Relaxed surfaces of Ca2Ni7AlP3 (I-4m2)

Miller indices refer to the conventional cell with roughly a = 3.9 Å, c = 24.2 Å. A slab's termination, or an adsorbate's site, needn't be the most stable one. Unless it was free, the lattice is the bulk crystal's, which may come from another functional.

A (001) slab (2 Al, 4 Ca, 14 Ni and 6 P atoms), relaxed in r2SCAN with the first 11 atoms held:
26
Lattice="3.8689 0 0 0 7.7378 0 0 0 26.912" pbc="T T F"
Ca 1.934 0.002 7.098
Ni 1.934 2.724 7.933
Ni 1.934 5.017 7.93
P 0 1.843 8.204
P 0 5.898 8.199
Ni 0 3.872 9.058
Ni 0 0.001 9.379
Ca 1.934 1.934 10.519
Ca 1.934 5.803 10.519
P 0 0 11.623
P 0 3.869 11.623
Ni 0 1.931 12.793
Ni 1.934 3.873 12.768
Ni 0 5.807 12.773
Ni 1.934 7.734 12.769
Al 1.934 1.938 14.317
Ni 0 3.894 14.333
Al 1.934 5.801 14.325
Ni 0 7.711 14.332
Ni 0 1.929 15.8
Ni 1.934 3.902 15.869
Ni 0 5.807 15.91
Ni 1.934 7.705 15.865
P 0 3.853 16.946
P 0 0.015 16.958
Ca 1.934 1.931 17.963

A (001) slab with C added as an adsorbate (4 Al, 1 C, 8 Ca, 28 Ni and 12 P atoms), relaxed in r2SCAN with the first 22 atoms held:
53
Lattice="7.7378 0 0 0 7.7378 0 0 0 26.912" pbc="T T F"
Ca 1.934 0.002 7.098
Ca 5.803 0.002 7.098
Ni 1.934 2.724 7.933
Ni 5.803 2.724 7.933
Ni 1.934 5.017 7.93
Ni 5.803 5.017 7.93
P 0 1.843 8.204
P 3.869 1.843 8.204
P 0 5.898 8.199
P 3.869 5.898 8.199
Ni 0 3.872 9.058
Ni 3.869 3.872 9.058
Ni 0 0.001 9.379
Ni 3.869 0.001 9.379
Ca 1.934 1.934 10.519
Ca 5.803 1.934 10.519
Ca 1.934 5.803 10.519
Ca 5.803 5.803 10.519
P 0 0 11.623
P 3.869 0 11.623
P 0 3.869 11.623
P 3.869 3.869 11.623
Ni 1.929 0.008 12.746
Ni 5.822 3.853 12.723
Ni 3.846 1.916 12.805
Ni 7.717 1.955 12.755
Ni 1.955 3.879 12.84
Ni 0.002 5.815 12.832
Ni 3.881 5.797 12.763
Ni 5.779 7.71 12.781
Ni 7.702 0.102 14.29
Al 1.878 1.893 14.332
Al 5.777 1.932 14.322
Ni 4.029 3.86 14.339
Al 5.753 5.732 14.347
Al 1.998 5.859 14.315
Ni 7.693 3.847 14.37
Ni 3.821 7.678 14.365
Ni 2.126 3.87 15.725
Ni 7.714 5.981 15.727
Ni 3.835 1.898 15.847
Ni 1.842 0.017 15.899
Ni 7.589 1.875 15.938
Ni 5.748 7.688 15.868
Ni 3.904 5.723 15.969
Ni 5.792 3.699 16.121
P 0.246 4.127 16.602
P 3.762 7.68 16.918
P 3.834 3.783 17.107
P 7.657 7.686 17.059
C 7.152 3.037 17.579
Ca 1.722 1.993 18.013
Ca 5.562 1.569 18.283

A (001) slab with C added as an adsorbate (4 Al, 1 C, 8 Ca, 28 Ni and 12 P atoms), relaxed in r2SCAN with the first 30 atoms held:
53
Lattice="7.7378 0 0 0 7.7378 0 0 0 26.912" pbc="T T F"
Ca 1.934 1.934 6.432
Ca 5.803 1.934 6.432
P 0 0.01 7.439
P 3.869 0.01 7.439
P 0 3.859 7.453
P 3.869 3.859 7.453
Ni 1.934 3.904 8.535
Ni 5.803 3.904 8.535
Ni 0 5.808 8.508
Ni 3.869 5.808 8.508
Ni 1.934 7.704 8.535
Ni 5.803 7.704 8.535
Ni 0 1.93 8.586
Ni 3.869 1.93 8.586
Ni 0 0 10.076
Ni 3.869 0 10.076
Al 1.934 1.934 10.076
Al 5.803 1.934 10.076
Ni 0 3.869 10.076
Ni 3.869 3.869 10.076
Al 1.934 5.803 10.076
Al 5.803 5.803 10.076
Ni 1.934 0 11.611
Ni 5.803 0 11.611
Ni 0 1.934 11.596
Ni 3.869 1.934 11.596
Ni 1.934 3.869 11.611
Ni 5.803 3.869 11.611
Ni 0 5.803 11.596
Ni 3.869 5.803 11.596
P 7.737 7.731 12.726
P 0.004 3.871 12.795
P 3.87 3.87 12.801
P 3.865 7.737 12.781
Ca 1.963 1.943 13.825
Ca 5.758 5.816 13.849
Ca 5.812 1.979 13.913
Ca 1.935 5.754 13.924
Ni 0.003 0.036 14.936
Ni 3.844 0.023 15.085
Ni 7.73 3.875 15.134
Ni 3.91 3.909 15.244
P 0.069 1.816 16.134
P 7.661 5.997 16.055
P 4.041 1.94 16.23
Ni 2.023 2.747 16.349
P 3.654 5.85 16.283
Ni 5.727 5.159 16.554
Ni 6.049 2.873 16.793
Ni 1.577 4.96 16.865
C 7.394 4.324 16.993
Ca 1.958 0.091 17.302
Ca 5.778 0.062 17.312

A (001) slab with C added as an adsorbate (4 Al, 1 C, 8 Ca, 28 Ni and 12 P atoms), relaxed in r2SCAN with the first 30 atoms held:
53
Lattice="7.7378 0 0 0 7.7378 0 0 0 26.912" pbc="T T F"
Ca 1.934 1.934 6.432
Ca 5.803 1.934 6.432
P 0 0.01 7.439
P 3.869 0.01 7.439
P 0 3.859 7.453
P 3.869 3.859 7.453
Ni 1.934 3.904 8.535
Ni 5.803 3.904 8.535
Ni 0 5.808 8.508
Ni 3.869 5.808 8.508
Ni 1.934 7.704 8.535
Ni 5.803 7.704 8.535
Ni 0 1.93 8.586
Ni 3.869 1.93 8.586
Ni 0 0 10.076
Ni 3.869 0 10.076
Al 1.934 1.934 10.076
Al 5.803 1.934 10.076
Ni 0 3.869 10.076
Ni 3.869 3.869 10.076
Al 1.934 5.803 10.076
Al 5.803 5.803 10.076
Ni 1.934 0 11.611
Ni 5.803 0 11.611
Ni 0 1.934 11.596
Ni 3.869 1.934 11.596
Ni 1.934 3.869 11.611
Ni 5.803 3.869 11.611
Ni 0 5.803 11.596
Ni 3.869 5.803 11.596
P 3.869 3.865 12.607
P 0 7.732 12.709
P 0 3.887 12.805
P 3.869 7.733 12.779
Ca 1.999 1.99 13.895
Ca 5.738 1.99 13.894
Ca 2.053 5.725 13.928
Ca 5.685 5.725 13.928
Ni 0 0.091 14.905
Ni 3.869 0.005 15.091
Ni 0 3.873 15.145
P 0 5.935 15.832
Ni 3.869 3.957 16.008
P 0 1.884 16.151
P 3.869 1.814 16.321
Ni 1.917 2.735 16.531
Ni 5.822 2.735 16.531
P 3.869 5.994 16.457
Ni 1.759 5.082 16.795
Ni 5.979 5.082 16.795
Ca 1.809 0.016 17.462
Ca 5.929 0.016 17.461
C 0 5.882 17.574

A (001) slab (4 Al, 8 Ca, 28 Ni and 12 P atoms), relaxed in r2SCAN with the first 22 atoms held:
52
Lattice="7.7378 0 0 0 7.7378 0 0 0 26.912" pbc="T T F"
Ca 1.934 0.002 7.098
Ca 5.803 0.002 7.098
Ni 1.934 2.724 7.933
Ni 5.803 2.724 7.933
Ni 1.934 5.017 7.93
Ni 5.803 5.017 7.93
P 0 1.843 8.204
P 3.869 1.843 8.204
P 0 5.898 8.199
P 3.869 5.898 8.199
Ni 0 3.872 9.058
Ni 3.869 3.872 9.058
Ni 0 0.001 9.379
Ni 3.869 0.001 9.379
Ca 1.934 1.934 10.519
Ca 5.803 1.934 10.519
Ca 1.934 5.803 10.519
Ca 5.803 5.803 10.519
P 0 0 11.623
P 3.869 0 11.623
P 0 3.869 11.623
P 3.869 3.869 11.623
Ni 0 1.931 12.793
Ni 3.869 1.931 12.793
Ni 1.935 3.874 12.763
Ni 5.803 3.874 12.763
Ni 0 5.807 12.773
Ni 3.869 5.806 12.773
Ni 1.934 7.733 12.765
Ni 5.803 7.733 12.765
Al 1.934 1.938 14.32
Al 5.803 1.939 14.319
Ni 0 3.894 14.336
Ni 3.869 3.894 14.336
Al 1.935 5.799 14.328
Al 5.803 5.799 14.328
Ni 0 7.71 14.333
Ni 3.868 7.71 14.333
Ni 0 1.928 15.803
Ni 3.869 1.928 15.803
Ni 1.935 3.904 15.882
Ni 5.803 3.904 15.882
Ni -0.001 5.807 15.914
Ni 3.869 5.806 15.916
Ni 1.935 7.702 15.877
Ni 5.803 7.703 15.876
P 0 3.852 16.95
P 0 0.015 16.962
P 3.868 0.016 16.964
P 3.869 3.851 16.952
Ca 1.932 1.933 17.972
Ca 5.805 1.932 17.972

A (001) slab with O added as an adsorbate (4 Al, 8 Ca, 28 Ni, 1 O and 12 P atoms), relaxed in r2SCAN with the first 22 atoms held:
53
Lattice="7.7378 0 0 0 7.7378 0 0 0 26.912" pbc="T T F"
Ca 1.934 0.002 7.098
Ca 5.803 0.002 7.098
Ni 1.934 2.724 7.933
Ni 5.803 2.724 7.933
Ni 1.934 5.017 7.93
Ni 5.803 5.017 7.93
P 0 1.843 8.204
P 3.869 1.843 8.204
P 0 5.898 8.199
P 3.869 5.898 8.199
Ni 0 3.872 9.058
Ni 3.869 3.872 9.058
Ni 0 0.001 9.379
Ni 3.869 0.001 9.379
Ca 1.934 1.934 10.519
Ca 5.803 1.934 10.519
Ca 1.934 5.803 10.519
Ca 5.803 5.803 10.519
P 0 0 11.623
P 3.869 0 11.623
P 0 3.869 11.623
P 3.869 3.869 11.623
Ni 0 1.925 12.823
Ni 3.869 1.934 12.771
Ni 1.938 3.878 12.776
Ni 5.799 3.878 12.776
Ni 0 5.811 12.765
Ni 3.869 5.804 12.781
Ni 1.932 7.728 12.763
Ni 5.805 7.728 12.763
Al 1.976 1.921 14.315
Al 5.762 1.921 14.315
Ni 0 3.923 14.288
Al 1.938 5.813 14.342
Al 5.8 5.813 14.342
Ni 3.869 7.723 14.338
Ni 3.869 3.886 14.359
Ni 0 7.675 14.355
Ni 0 1.956 15.715
Ni 3.869 1.924 15.867
Ni 1.918 3.874 15.87
Ni 5.819 3.874 15.87
Ni 0 5.787 15.943
Ni 3.869 5.818 15.928
Ni 1.95 7.723 15.899
Ni 5.787 7.723 15.899
P 0 0.028 16.932
P 0 3.843 16.896
P 3.869 0.019 17.008
P 3.869 3.862 16.955
Ca 1.856 1.982 18.064
Ca 5.882 1.982 18.064
O 0 3.311 18.44

A (001) slab with O added as an adsorbate (4 Al, 8 Ca, 28 Ni, 1 O and 12 P atoms), relaxed in r2SCAN with the first 30 atoms held:
53
Lattice="7.7378 0 0 0 7.7378 0 0 0 26.912" pbc="T T F"
Ca 1.934 1.934 6.432
Ca 5.803 1.934 6.432
P 0 0.01 7.439
P 3.869 0.01 7.439
P 0 3.859 7.453
P 3.869 3.859 7.453
Ni 1.934 3.904 8.535
Ni 5.803 3.904 8.535
Ni 0 5.808 8.508
Ni 3.869 5.808 8.508
Ni 1.934 7.704 8.535
Ni 5.803 7.704 8.535
Ni 0 1.93 8.586
Ni 3.869 1.93 8.586
Ni 0 0 10.076
Ni 3.869 0 10.076
Al 1.934 1.934 10.076
Al 5.803 1.934 10.076
Ni 0 3.869 10.076
Ni 3.869 3.869 10.076
Al 1.934 5.803 10.076
Al 5.803 5.803 10.076
Ni 1.934 0 11.611
Ni 5.803 0 11.611
Ni 0 1.934 11.596
Ni 3.869 1.934 11.596
Ni 1.934 3.869 11.611
Ni 5.803 3.869 11.611
Ni 0 5.803 11.596
Ni 3.869 5.803 11.596
P 3.869 0.006 12.753
P 0 3.869 12.773
P 3.869 3.862 12.796
P 0 7.734 12.756
Ca 1.932 5.802 13.831
Ca 5.805 5.802 13.831
Ca 1.928 1.95 13.867
Ca 5.81 1.95 13.867
Ni 3.869 0.002 15.011
Ni 0 7.698 15.022
Ni 3.869 3.838 15.237
Ni 0 3.86 15.422
P 3.869 5.887 16.149
P 0 1.815 16.154
P 3.869 1.839 16.171
Ni 1.93 4.987 16.309
Ni 5.807 4.987 16.309
P 0 5.927 16.384
Ni 1.928 2.687 16.491
Ni 5.81 2.687 16.491
Ca 1.896 7.687 17.435
Ca 5.841 7.687 17.435
O 0 6.609 17.928
